Relaxed point defects in Sc4Ti3O12 (P-1)

Each is one defect in a periodic cell, named by the atoms that it adds and removes. Nearby atoms may have rearranged, and its site needn't be the most stable one. Unless it was free, the lattice is the bulk crystal's, which may come from another functional.

One interstitial S atom (O72SSc24Ti18, charge +4), loosely relaxed in r2SCAN:
115
Lattice="-6.7782 5.9592 0.0041 2.0635 2.3212 -11.6603 -10.8442 -5.9591 0.0344" pbc="T T T"
O -7.615 -1.103 -11.23
O -4.462 3.256 -11.239
O -2.37 4.643 -11.162
O -8.254 4.774 -11.178
O -10.369 3.379 -11.088
O -9.515 -2.938 -10.965
Sc -5.445 -1.733 -10.956
Sc -6.341 4.001 -10.975
Sc -0.627 3.665 -10.905
O -12.205 1.423 -10.672
Ti -4.505 1.25 -10.638
O -6.404 1.667 -10.484
O -0.765 1.542 -10.443
Ti -10.326 1.3 -10.339
Ti -5.629 7.135 -10.193
O -10.153 -0.508 -9.871
O -4.272 -0.419 -9.759
O -5.147 5.38 -9.726
Sc -8.3 -1.8 -9.455
Sc -3.391 4.175 -9.476
Sc -9.234 4.264 -9.438
O -14.933 1.945 -9.247
O -3.272 2.018 -9.236
O -9.087 2.112 -9.156
O -6.17 -2.294 -9.108
O -7.069 3.69 -9.016
O -1.237 3.607 -8.944
Ti -1.51 1.725 -8.58
Ti -13.113 1.76 -8.643
Ti -7.187 1.806 -8.571
O 0.435 1.296 -8.311
O -11.313 1.355 -8.291
O -13.432 -0.18 -8.244
O -7.566 -0.177 -8.239
O -8.481 5.774 -8.142
Sc -11.132 -0.736 -7.995
O -5.5 1.357 -8.032
Sc -5.26 -0.704 -7.915
Sc -6.16 5.173 -7.899
O -9.367 -1.927 -7.689
O -4.371 4.029 -7.64
O -10.295 4.081 -7.643
Sc -9.931 2.218 -6.957
Sc -9.041 -3.778 -6.915
O -13.705 2.119 -6.898
O -1.966 2.029 -6.773
O -7.832 2.108 -6.812
Sc -4.098 2.183 -6.81
Ti -14.101 -0.75 -6.491
Ti -8.237 -0.699 -6.491
O -9.891 0.189 -6.383
Ti -9.182 5.223 -6.384
O -12.148 -1.291 -6.29
O -4.916 6.134 -6.29
O -6.268 -1.275 -6.24
O -4.026 0.16 -6.211
O -7.16 4.635 -6.208
O -8.347 -2.326 -5.429
O -11.517 2.179 -5.413
O -9.262 3.587 -5.365
O -3.37 3.657 -5.388
O -10.514 -3.847 -5.251
O -5.62 2.183 -5.29
Ti -6.367 -2.889 -5.224
Ti -1.377 3.04 -5.206
Ti -7.288 3.017 -5.135
Sc -11.345 0.152 -4.884
O -7.672 0.246 -4.807
O -13.497 0.252 -4.84
Sc -6.469 6.035 -4.822
Sc -5.57 0.134 -4.673
O -1.759 0.14 -4.717
O -11.107 -1.669 -4.037
O -5.313 -1.76 -3.946
O -6.182 4.278 -3.893
Sc -9.344 -2.806 -3.714
Sc -10.318 3.031 -3.692
Sc -4.384 3.078 -3.685
O -9.982 1.001 -3.649
O -4.152 1.031 -3.503
O -2.051 2.522 -3.53
O -7.16 -3.494 -3.45
O -7.909 2.488 -3.337
Ti -13.83 0.556 -3.109
Ti -8.311 0.556 -3.075
O -15.984 0.754 -3.093
Ti -2.467 0.502 -3.007
O -8.447 -1.3 -2.606
O -9.346 4.558 -2.597
O -14.189 -1.317 -2.525
O -6.412 0.258 -2.394
O -12.171 0.365 -2.433
Sc -12.15 -1.787 -2.25
Sc -6.359 -1.882 -2.117
O -0.807 0.518 -2.073
Sc -7.239 4.048 -2.113
O -10.383 -2.866 -1.932
O -11.333 2.788 -1.814
O -5.393 2.752 -1.812
S -16.135 0.639 -1.547
O -14.694 0.926 -1.172
O -5.55 5.192 -1.157
O -3.428 0.517 -1.075
O -9.269 0.704 -1.068
Ti -5.269 1.008 -1.052
Ti -11.193 -4.061 -0.75
Ti -11.112 1.188 -0.836
O -12.867 -3.137 -0.748
Sc -14.803 -2.079 -0.601
Sc -3.343 -1.678 -0.635
Sc -9.281 -1.506 -0.604
O -7.383 -2.335 -0.395
O -5.296 -1.026 -0.394
O -11.308 -0.937 -0.312
O -8.035 3.8 -0.267

One interstitial S atom (O72SSc24Ti18, charge -1, atomic moments summing to 0.8 μB), loosely relaxed in r2SCAN:
115
Lattice="-6.7782 5.9592 0.0041 2.0635 2.3212 -11.6603 -10.8442 -5.9591 0.0344" pbc="T T T"
O -10.205 3.117 -11.431
O -4.407 3.382 -11.252
O -9.454 -2.667 -11.226
O -7.27 -1.507 -11.211
O -2.391 4.823 -11.196
O -8.283 4.897 -11.12
Ti -10.074 1.058 -11.002
Sc -12.108 3.854 -10.988
Sc -0.526 3.958 -10.987
Sc -6.357 4.09 -10.999
Ti -4.391 1.211 -10.656
O -6.181 1.732 -10.588
Ti -5.384 7.24 -10.625
O -12.282 1.606 -10.473
O -0.529 1.693 -10.532
O -8.268 0.612 -10.355
O -10.37 -0.565 -9.799
O -4.233 -0.497 -9.756
O -5.203 5.517 -9.764
Sc -8.464 -1.46 -9.54
Sc -3.393 4.242 -9.521
Sc -9.241 4.405 -9.45
O -3.249 2.013 -9.326
O -15.017 2.08 -9.242
O -7.189 3.588 -9.057
O -6.081 -2.264 -8.987
S -9.761 2.047 -8.952
O -1.299 3.685 -8.987
Ti -7.25 1.656 -8.834
Ti -13.176 1.868 -8.731
Ti -1.391 1.834 -8.609
O -13.478 -0.128 -8.194
O -8.478 5.831 -8.192
O -7.563 -0.182 -8.076
O -5.584 1.351 -8.115
O 0.331 1.379 -8.138
Sc -11.215 -0.655 -7.908
Sc -5.286 -0.705 -7.867
Sc -6.227 5.258 -7.947
O -11.5 1.451 -7.849
O -9.426 -1.831 -7.67
O -4.447 4.056 -7.712
O -10.289 4.165 -7.483
Sc -9.078 -3.704 -6.943
Sc -4.195 2.227 -6.873
O -2.068 2.088 -6.848
O -13.783 2.174 -6.818
O -7.926 2.1 -6.729
Sc -10.02 2.277 -6.569
Ti -14.178 -0.697 -6.452
Ti -8.32 -0.663 -6.368
Ti -2.426 -0.642 -6.398
O -7.227 4.678 -6.252
O -4.992 6.149 -6.347
O -12.198 -1.292 -6.223
O -6.298 -1.269 -6.165
O -9.972 0.196 -6.164
O -4.086 0.249 -6.221
O -10.643 -3.798 -5.374
O -8.44 -2.311 -5.366
O -3.454 3.637 -5.415
O -5.675 2.173 -5.315
Ti -6.474 -2.899 -5.179
O -11.576 2.173 -5.174
Ti -7.353 3.04 -5.201
Ti -1.433 3.028 -5.237
O -9.312 3.722 -5.242
O -13.647 0.232 -4.815
Sc -6.504 6.096 -4.765
O -7.749 0.196 -4.694
Sc -5.631 0.154 -4.652
O -1.823 0.241 -4.744
Sc -11.543 0.148 -4.637
O -11.127 -1.729 -3.982
O -6.198 4.275 -3.952
O -5.33 -1.69 -3.893
Sc -4.465 3.057 -3.716
Sc -9.381 -2.909 -3.633
Sc -10.356 3.088 -3.588
O -15.989 0.982 -3.494
O -4.199 1.007 -3.477
O -2.096 2.489 -3.479
O -7.165 -3.437 -3.399
O -7.999 2.501 -3.398
O -10.139 0.998 -3.328
Ti -14.253 0.531 -3.007
Ti -2.459 0.553 -2.97
Ti -8.327 0.555 -2.904
O -14.364 -1.374 -2.617
O -8.511 -1.326 -2.481
O -12.39 0.332 -2.538
O -9.427 4.631 -2.549
Sc -12.237 -1.878 -2.28
O -6.477 0.345 -2.336
O -0.625 0.278 -2.313
Sc -7.251 4.093 -2.152
Sc -6.389 -1.859 -2.108
O -10.386 -3.236 -1.802
O -11.378 2.845 -1.797
O -5.462 2.854 -1.846
Ti -11.028 1.077 -1.25
O -14.986 0.621 -1.133
O -3.326 0.772 -1.103
O -9.114 0.943 -1.091
Ti -10.162 -4.92 -0.988
Ti -5.228 1.176 -1.026
O -11 -0.916 -0.913
Sc -15.063 -1.661 -0.585
Sc -3.347 -1.663 -0.576
O -13.084 -2.434 -0.512
Sc -9.217 -1.91 -0.457
O -7.234 -2.526 -0.39
O -5.251 -0.902 -0.45
O -8.16 3.631 -0.397
O -6.111 5.028 -0.382

One interstitial S atom (O72SSc24Ti18, charge +1, atomic moments summing to 0.8 μB), loosely relaxed in r2SCAN:
115
Lattice="-6.7782 5.9592 0.0041 2.0635 2.3212 -11.6603 -10.8442 -5.9591 0.0344" pbc="T T T"
O -4.506 3.26 -11.267
O -7.592 -0.999 -11.193
O -2.374 4.576 -11.203
O -8.357 4.731 -11.179
O -10.427 3.35 -11.075
Sc -5.472 -1.65 -10.996
Sc -0.583 3.659 -10.97
Sc -6.423 3.987 -11.014
O -9.482 -2.837 -10.886
Ti -4.512 1.301 -10.628
O -12.215 1.363 -10.615
O -0.633 1.514 -10.524
O -6.433 1.69 -10.477
Ti -5.435 7.091 -10.429
Ti -10.342 1.314 -10.325
O -10.14 -0.459 -9.835
O -4.278 -0.395 -9.765
O -5.16 5.367 -9.756
Sc -8.31 -1.758 -9.464
Sc -3.386 4.175 -9.498
Sc -9.269 4.265 -9.445
O -3.231 2.042 -9.302
O -6.166 -2.278 -9.123
O -14.945 1.967 -9.143
O -9.09 2.124 -9.139
O -1.2 3.619 -8.984
O -7.092 3.71 -9.007
Ti -13.107 1.785 -8.654
Ti -1.41 1.746 -8.611
Ti -7.189 1.836 -8.561
O -13.412 -0.183 -8.25
O 0.416 1.312 -8.274
O -11.304 1.379 -8.255
O -7.555 -0.149 -8.222
O -8.497 5.788 -8.167
O -5.479 1.384 -8.061
Sc -11.136 -0.711 -7.99
Sc -5.264 -0.682 -7.924
Sc -6.16 5.221 -7.925
O -9.366 -1.893 -7.685
O -4.366 4.036 -7.663
O -10.308 4.089 -7.627
Sc -9.014 -3.77 -6.984
O -13.658 2.133 -6.896
Sc -9.923 2.223 -6.929
O -7.823 2.127 -6.801
O -1.983 2.062 -6.828
Sc -4.083 2.207 -6.828
Ti -14.085 -0.73 -6.489
Ti -8.246 -0.702 -6.48
Ti -9.157 5.254 -6.392
O -4.891 6.149 -6.352
O -12.134 -1.285 -6.287
O -9.891 0.194 -6.346
O -6.257 -1.249 -6.244
O -4.016 0.187 -6.226
O -7.145 4.665 -6.226
O -10.56 -3.805 -5.384
O -8.333 -2.338 -5.444
O -11.49 2.188 -5.395
O -9.245 3.62 -5.365
O -3.372 3.665 -5.393
O -5.617 2.199 -5.298
Ti -12.205 -2.909 -5.182
Ti -6.339 -2.876 -5.223
Ti -7.27 3.071 -5.112
O -13.491 0.256 -4.852
Sc -11.388 0.145 -4.8
O -7.67 0.237 -4.803
Sc -6.393 6.095 -4.815
Sc -5.565 0.158 -4.689
O -1.74 0.174 -4.735
O -11.112 -1.697 -4.026
O -5.257 -1.71 -3.963
O -6.18 4.29 -3.895
Sc -9.306 -2.925 -3.73
Sc -10.297 3.042 -3.687
Sc -4.367 3.081 -3.683
O -15.848 0.952 -3.555
O -9.974 1.011 -3.645
O -7.038 -3.436 -3.484
O -4.133 1.029 -3.523
O -2.039 2.505 -3.522
O -7.908 2.5 -3.349
Ti -8.312 0.546 -3.076
Ti -14.066 0.57 -3.128
Ti -2.444 0.5 -3.015
O -8.436 -1.313 -2.635
O -9.36 4.578 -2.625
O -14.233 -1.351 -2.485
O -12.215 0.341 -2.441
O -6.406 0.274 -2.406
Sc -12.185 -1.804 -2.227
Sc -6.353 -1.878 -2.147
O -0.734 0.388 -2.076
Sc -7.207 4.074 -2.04
O -10.351 -2.897 -1.935
O -5.414 2.757 -1.858
O -11.359 2.789 -1.837
O -14.589 1.211 -1.246
O -3.417 0.505 -1.111
O -9.348 0.658 -1.087
S -15.91 0.271 -0.975
Ti -5.256 1.001 -1.045
Ti -11.223 1.116 -0.899
Ti -11.06 -4.184 -0.817
O -12.725 -3.262 -0.769
Sc -3.378 -1.737 -0.653
Sc -15.058 -2.012 -0.552
Sc -9.301 -1.505 -0.625
O -7.368 -2.23 -0.393
O -5.292 -0.984 -0.399
O -8.243 3.48 -0.414
O -11.346 -0.954 -0.305
O -6.136 4.672 -0.108

One interstitial S atom (O72SSc24Ti18, charge +3, atomic moments summing to 0.7 μB), loosely relaxed in r2SCAN:
115
Lattice="-6.7782 5.9592 0.0041 2.0635 2.3212 -11.6603 -10.8442 -5.9591 0.0344" pbc="T T T"
O -7.614 -0.993 -11.193
O -4.49 3.257 -11.243
O -2.378 4.564 -11.16
O -8.276 4.773 -11.174
O -10.383 3.374 -11.076
O -9.528 -2.932 -10.971
Sc -6.379 3.998 -10.982
Sc -5.394 -1.644 -10.912
Sc -0.615 3.636 -10.878
O -12.182 1.323 -10.686
Ti -4.508 1.291 -10.63
O -6.408 1.677 -10.475
O -0.771 1.535 -10.439
Ti -10.322 1.286 -10.341
Ti -5.635 7.128 -10.195
O -10.163 -0.521 -9.854
O -4.251 -0.385 -9.735
O -5.157 5.381 -9.723
Sc -8.31 -1.761 -9.467
Sc -3.405 4.18 -9.46
Sc -9.218 4.253 -9.437
O -14.932 1.951 -9.26
O -3.278 2.037 -9.235
O -6.155 -2.289 -9.107
O -9.088 2.1 -9.148
O -7.08 3.689 -9.008
O -1.232 3.605 -8.922
Ti -1.517 1.729 -8.561
Ti -13.119 1.768 -8.624
Ti -7.2 1.8 -8.554
O 0.428 1.302 -8.324
O -11.317 1.361 -8.283
O -13.438 -0.181 -8.242
O -7.577 -0.176 -8.216
O -8.475 5.775 -8.133
Sc -11.14 -0.727 -7.973
O -5.506 1.35 -8.026
Sc -5.251 -0.708 -7.888
Sc -6.174 5.18 -7.885
O -9.372 -1.922 -7.688
O -4.387 4.028 -7.635
O -10.288 4.077 -7.635
Sc -9.048 -3.773 -6.926
O -13.7 2.119 -6.9
Sc -9.935 2.213 -6.939
O -2.007 2.036 -6.778
O -7.836 2.116 -6.802
Sc -4.116 2.188 -6.803
Ti -14.11 -0.738 -6.476
Ti -8.257 -0.723 -6.468
O -9.905 0.181 -6.357
Ti -9.168 5.232 -6.369
O -12.161 -1.279 -6.276
O -4.922 6.142 -6.328
O -6.279 -1.279 -6.228
O -4.029 0.157 -6.211
O -7.155 4.643 -6.192
O -10.574 -3.808 -5.356
O -8.344 -2.363 -5.422
O -11.512 2.178 -5.404
O -9.262 3.594 -5.356
O -3.389 3.665 -5.38
O -5.634 2.177 -5.284
Ti -6.358 -2.895 -5.189
Ti -1.386 3.056 -5.196
Ti -7.289 3.043 -5.122
Sc -11.389 0.155 -4.831
O -7.695 0.223 -4.795
O -13.515 0.26 -4.835
Sc -6.407 6.093 -4.77
Sc -5.588 0.133 -4.68
O -1.752 0.151 -4.715
O -11.125 -1.676 -4.016
O -5.28 -1.741 -3.953
O -6.178 4.273 -3.882
Sc -9.318 -2.926 -3.702
Sc -10.304 3.029 -3.677
Sc -4.395 3.066 -3.686
O -10.006 0.996 -3.614
O -15.881 0.945 -3.46
O -4.141 1.004 -3.53
O -2.054 2.514 -3.509
O -7.072 -3.453 -3.416
O -7.919 2.483 -3.334
Ti -8.33 0.526 -3.059
Ti -14.099 0.558 -3.14
Ti -2.463 0.502 -3.021
O -8.456 -1.32 -2.604
O -9.327 4.56 -2.595
O -14.245 -1.342 -2.506
O -6.418 0.249 -2.398
O -12.275 0.38 -2.368
Sc -12.17 -1.728 -2.246
Sc -6.349 -1.882 -2.128
O -0.725 0.459 -2.11
Sc -7.231 4.054 -2.112
O -10.388 -2.886 -1.921
O -5.373 2.699 -1.831
O -11.326 2.812 -1.811
O -3.409 0.509 -1.088
O -9.308 0.692 -1.072
O -14.747 0.868 -1.077
Ti -5.268 0.972 -1.04
Ti -11.225 -4.114 -0.868
Ti -11.181 1.151 -0.898
O -12.855 -3.181 -0.757
O -5.583 4.969 -0.832
Sc -14.747 -2.21 -0.617
Sc -3.346 -1.697 -0.63
Sc -9.289 -1.512 -0.601
S -16.088 0.439 -0.544
O -7.365 -2.302 -0.39
O -5.286 -1.008 -0.379
O -11.327 -0.957 -0.306
O -8.064 3.771 -0.271

One interstitial S atom (O72SSc24Ti18, charge +4), loosely relaxed in HSE06:
115
Lattice="-6.7782 5.9592 0.0041 2.0635 2.3212 -11.6603 -10.8442 -5.9591 0.0344" pbc="T T T"
O -7.62 -1.11 -11.231
O -4.461 3.256 -11.232
O -2.368 4.645 -11.159
O -8.246 4.777 -11.171
O -10.358 3.393 -11.087
O -9.522 -2.928 -10.966
Sc -5.437 -1.735 -10.963
Sc -6.34 3.998 -10.972
Sc -0.633 3.661 -10.912
O -12.17 1.408 -10.686
Ti -4.504 1.246 -10.641
O -6.39 1.662 -10.48
O -0.751 1.546 -10.442
Ti -10.315 1.295 -10.343
Ti -5.627 7.131 -10.191
O -10.149 -0.496 -9.861
O -4.287 -0.413 -9.758
O -5.164 5.38 -9.723
Sc -8.298 -1.799 -9.459
Sc -3.387 4.18 -9.478
Sc -9.232 4.264 -9.437
O -14.928 1.942 -9.261
O -3.27 2.016 -9.235
O -9.091 2.11 -9.151
O -6.171 -2.3 -9.118
O -7.072 3.682 -9.015
O -1.236 3.607 -8.946
Ti -1.512 1.735 -8.575
Ti -13.118 1.764 -8.626
Ti -7.185 1.809 -8.554
O 0.432 1.294 -8.312
O -11.33 1.352 -8.276
O -13.442 -0.18 -8.23
O -7.564 -0.181 -8.221
O -8.482 5.777 -8.131
Sc -11.136 -0.735 -7.997
O -5.514 1.356 -8.015
Sc -5.265 -0.705 -7.915
Sc -6.163 5.171 -7.899
O -9.362 -1.928 -7.69
O -4.368 4.032 -7.642
O -10.293 4.084 -7.646
Sc -9.937 2.22 -6.962
Sc -9.047 -3.777 -6.912
O -13.709 2.132 -6.904
O -1.96 2.047 -6.783
O -7.836 2.12 -6.816
Sc -4.098 2.186 -6.814
Ti -14.107 -0.759 -6.49
Ti -8.243 -0.71 -6.495
O -9.881 0.188 -6.382
Ti -9.189 5.216 -6.387
O -12.15 -1.283 -6.285
O -4.91 6.133 -6.294
O -6.263 -1.277 -6.232
O -4.017 0.161 -6.218
O -7.159 4.636 -6.205
O -8.346 -2.328 -5.435
O -11.528 2.18 -5.407
O -9.268 3.588 -5.372
O -3.373 3.652 -5.398
O -5.63 2.185 -5.289
O -10.517 -3.848 -5.244
Ti -6.363 -2.88 -5.221
Ti -1.373 3.049 -5.205
Ti -7.283 3.025 -5.139
Sc -11.344 0.154 -4.884
O -13.494 0.237 -4.826
O -7.67 0.229 -4.799
Sc -6.468 6.033 -4.824
Sc -5.565 0.134 -4.672
O -1.756 0.129 -4.715
O -11.105 -1.666 -4.042
O -5.319 -1.761 -3.939
O -6.189 4.277 -3.895
Sc -9.344 -2.79 -3.717
Sc -10.315 3.036 -3.692
Sc -4.381 3.08 -3.689
O -9.975 1.004 -3.646
O -2.042 2.528 -3.55
O -7.165 -3.497 -3.46
O -4.135 1.036 -3.529
O -7.906 2.489 -3.354
Ti -13.823 0.555 -3.109
Ti -8.312 0.553 -3.092
O -15.98 0.74 -3.085
Ti -2.469 0.494 -3.025
O -8.448 -1.293 -2.599
O -9.344 4.559 -2.592
O -14.18 -1.322 -2.521
O -6.41 0.264 -2.39
O -12.175 0.37 -2.428
Sc -12.149 -1.786 -2.254
Sc -6.365 -1.879 -2.112
O -0.823 0.526 -2.076
Sc -7.243 4.034 -2.116
O -10.389 -2.866 -1.934
O -5.378 2.738 -1.817
O -11.321 2.784 -1.811
S -16.134 0.634 -1.553
O -14.708 0.929 -1.17
O -5.542 5.187 -1.174
O -3.451 0.514 -1.078
O -9.284 0.706 -1.056
Ti -5.276 1.009 -1.044
Ti -11.187 -4.074 -0.759
O -12.854 -3.146 -0.756
Ti -11.107 1.202 -0.828
Sc -14.801 -2.083 -0.602
Sc -3.346 -1.672 -0.628
Sc -9.287 -1.509 -0.59
O -7.389 -2.332 -0.394
O -5.306 -1.031 -0.393
O -11.308 -0.937 -0.304
O -8.034 3.811 -0.267

One interstitial S atom (O72SSc24Ti18, charge +3, atomic moments summing to 0.7 μB), loosely relaxed in HSE06:
115
Lattice="-6.7782 5.9592 0.0041 2.0635 2.3212 -11.6603 -10.8442 -5.9591 0.0344" pbc="T T T"
O -7.614 -1.004 -11.197
O -4.49 3.255 -11.238
O -2.376 4.567 -11.157
O -8.268 4.776 -11.166
O -10.369 3.387 -11.074
O -9.531 -2.925 -10.975
Sc -6.382 3.993 -10.98
Sc -5.385 -1.651 -10.915
Sc -0.621 3.629 -10.884
O -12.15 1.321 -10.703
Ti -4.506 1.283 -10.634
O -6.393 1.672 -10.471
O -0.757 1.541 -10.438
Ti -10.316 1.28 -10.343
Ti -5.634 7.123 -10.188
O -10.159 -0.511 -9.847
O -4.266 -0.382 -9.732
O -5.173 5.38 -9.719
Sc -8.31 -1.76 -9.471
Sc -3.403 4.184 -9.463
Sc -9.214 4.254 -9.435
O -14.929 1.946 -9.269
O -3.276 2.034 -9.237
O -6.159 -2.294 -9.114
O -9.091 2.098 -9.143
O -7.082 3.68 -9.006
O -1.23 3.604 -8.926
Ti -1.521 1.738 -8.556
Ti -13.126 1.772 -8.603
Ti -7.198 1.804 -8.537
O 0.425 1.299 -8.322
O -11.335 1.357 -8.271
O -13.447 -0.183 -8.228
O -7.576 -0.18 -8.197
O -8.475 5.778 -8.119
Sc -11.143 -0.729 -7.976
O -5.521 1.35 -8.007
Sc -5.256 -0.708 -7.887
Sc -6.176 5.176 -7.884
O -9.366 -1.924 -7.688
O -4.382 4.029 -7.637
O -10.285 4.081 -7.636
Sc -9.054 -3.772 -6.922
O -13.705 2.132 -6.904
Sc -9.941 2.214 -6.946
O -7.84 2.129 -6.804
O -2.003 2.054 -6.789
Sc -4.117 2.19 -6.803
Ti -14.115 -0.749 -6.477
Ti -8.262 -0.733 -6.47
O -9.896 0.181 -6.358
Ti -9.174 5.225 -6.37
O -12.163 -1.272 -6.273
O -4.915 6.141 -6.333
O -6.273 -1.277 -6.218
O -4.019 0.159 -6.216
O -7.152 4.644 -6.185
O -8.344 -2.365 -5.425
O -11.523 2.179 -5.398
O -9.265 3.595 -5.362
O -3.391 3.659 -5.39
O -10.58 -3.811 -5.349
O -5.644 2.18 -5.28
Ti -12.223 -2.896 -5.159
Ti -6.351 -2.883 -5.184
Ti -7.285 3.05 -5.123
O -13.517 0.248 -4.824
Sc -11.386 0.155 -4.832
O -7.692 0.206 -4.787
Sc -6.4 6.09 -4.77
Sc -5.583 0.133 -4.676
O -1.747 0.14 -4.711
O -11.122 -1.674 -4.023
O -5.281 -1.74 -3.947
O -6.184 4.274 -3.878
Sc -9.317 -2.924 -3.701
Sc -10.299 3.032 -3.675
Sc -4.39 3.071 -3.69
O -9.994 0.997 -3.62
O -4.124 1.009 -3.552
O -15.87 0.949 -3.467
O -2.046 2.518 -3.529
O -7.068 -3.451 -3.428
O -7.917 2.483 -3.348
Ti -8.333 0.515 -3.076
Ti -14.096 0.559 -3.148
Ti -2.467 0.494 -3.039
O -8.457 -1.319 -2.596
O -9.326 4.561 -2.589
O -14.237 -1.348 -2.51
O -6.417 0.253 -2.392
O -12.278 0.389 -2.363
Sc -12.168 -1.717 -2.256
Sc -6.352 -1.883 -2.124
O -0.743 0.47 -2.107
Sc -7.24 4.04 -2.116
O -10.4 -2.886 -1.923
O -5.358 2.689 -1.834
O -11.315 2.807 -1.808
O -3.432 0.506 -1.091
O -9.326 0.689 -1.06
O -14.751 0.861 -1.071
Ti -5.273 0.976 -1.033
Ti -11.234 -4.115 -0.875
Ti -11.18 1.158 -0.892
O -5.57 4.976 -0.862
O -12.853 -3.183 -0.77
Sc -14.747 -2.209 -0.617
Sc -3.348 -1.695 -0.623
Sc -9.296 -1.516 -0.585
S -16.097 0.442 -0.568
O -7.368 -2.303 -0.388
O -5.294 -1.012 -0.379
O -11.331 -0.96 -0.3
O -8.061 3.782 -0.27

One interstitial S atom (O72SSc24Ti18, charge +2), loosely relaxed in HSE06:
115
Lattice="-6.7782 5.9592 0.0041 2.0635 2.3212 -11.6603 -10.8442 -5.9591 0.0344" pbc="T T T"
O -7.673 -0.929 -11.195
O -4.489 3.249 -11.237
O -2.379 4.569 -11.16
O -8.269 4.778 -11.165
O -10.352 3.375 -11.075
O -9.519 -2.938 -10.966
Sc -5.411 -1.737 -10.956
Sc -6.375 4.007 -10.99
Sc -0.594 3.671 -10.907
O -12.113 1.308 -10.673
Ti -4.519 1.247 -10.639
O -6.392 1.67 -10.478
Ti -10.292 1.256 -10.362
O -0.75 1.549 -10.448
Ti -5.631 7.131 -10.193
O -10.159 -0.521 -9.83
O -4.275 -0.406 -9.742
O -5.167 5.383 -9.722
Sc -8.302 -1.772 -9.49
Sc -3.399 4.18 -9.464
Sc -9.224 4.247 -9.444
O -14.955 1.947 -9.188
O -3.277 2.026 -9.244
O -6.154 -2.303 -9.09
O -9.091 2.086 -9.143
O -7.082 3.679 -9.012
O -1.228 3.609 -8.937
Ti -1.525 1.745 -8.57
Ti -13.116 1.768 -8.593
Ti -7.2 1.801 -8.538
O 0.408 1.29 -8.325
O -13.448 -0.186 -8.222
O -7.571 -0.182 -8.201
O -11.336 1.351 -8.23
O -8.486 5.776 -8.127
Sc -11.14 -0.729 -7.967
O -5.519 1.348 -8.016
Sc -5.261 -0.715 -7.903
Sc -6.171 5.172 -7.889
O -9.362 -1.919 -7.692
O -4.385 4.027 -7.639
O -10.285 4.069 -7.636
Sc -9.038 -3.777 -6.957
O -13.69 2.121 -6.887
Sc -9.938 2.205 -6.931
O -7.837 2.127 -6.807
O -2.006 2.064 -6.802
Sc -4.116 2.192 -6.813
Ti -14.113 -0.737 -6.457
Ti -8.262 -0.731 -6.477
Ti -9.176 5.219 -6.382
O -12.164 -1.266 -6.266
O -9.894 0.174 -6.34
O -4.922 6.143 -6.342
O -6.27 -1.276 -6.22
O -4.018 0.158 -6.227
O -7.157 4.644 -6.193
O -10.589 -3.803 -5.373
O -8.344 -2.362 -5.439
O -11.522 2.181 -5.383
O -9.262 3.591 -5.36
O -3.395 3.657 -5.392
O -5.643 2.18 -5.285
Ti -12.223 -2.894 -5.162
Ti -6.354 -2.883 -5.181
Ti -7.282 3.054 -5.106
O -13.536 0.234 -4.801
Sc -11.415 0.16 -4.804
O -7.684 0.213 -4.787
Sc -6.415 6.097 -4.784
Sc -5.58 0.133 -4.685
O -1.759 0.14 -4.726
O -11.129 -1.675 -4.024
O -5.278 -1.734 -3.945
O -6.175 4.278 -3.893
Sc -9.315 -2.918 -3.72
Sc -10.297 3.034 -3.671
Sc -4.386 3.065 -3.687
O -9.986 1.002 -3.623
O -4.124 1.007 -3.558
O -15.885 0.965 -3.511
O -2.047 2.515 -3.532
O -7.073 -3.44 -3.438
O -7.904 2.497 -3.341
Ti -8.321 0.531 -3.074
Ti -14.145 0.564 -3.093
Ti -2.467 0.481 -3.041
O -8.451 -1.311 -2.605
O -9.332 4.566 -2.594
O -14.253 -1.35 -2.51
O -6.413 0.256 -2.386
O -12.273 0.384 -2.375
Sc -12.185 -1.73 -2.245
O -0.724 0.431 -2.151
Sc -6.355 -1.885 -2.122
Sc -7.183 4.095 -2.08
O -10.397 -2.879 -1.95
O -5.365 2.696 -1.837
O -11.317 2.805 -1.814
O -3.428 0.509 -1.093
O -9.321 0.701 -1.065
O -14.758 0.906 -1.127
Ti -5.27 0.982 -1.022
Ti -11.17 -4.15 -0.918
Ti -11.184 1.149 -0.901
O -12.841 -3.175 -0.761
O -5.599 4.97 -0.762
Sc -14.779 -2.172 -0.609
Sc -3.347 -1.698 -0.628
Sc -9.293 -1.518 -0.593
O -7.37 -2.325 -0.388
O -5.296 -1.014 -0.383
S -16.088 0.48 -0.4
O -11.322 -0.948 -0.321
O -8.076 3.769 -0.274
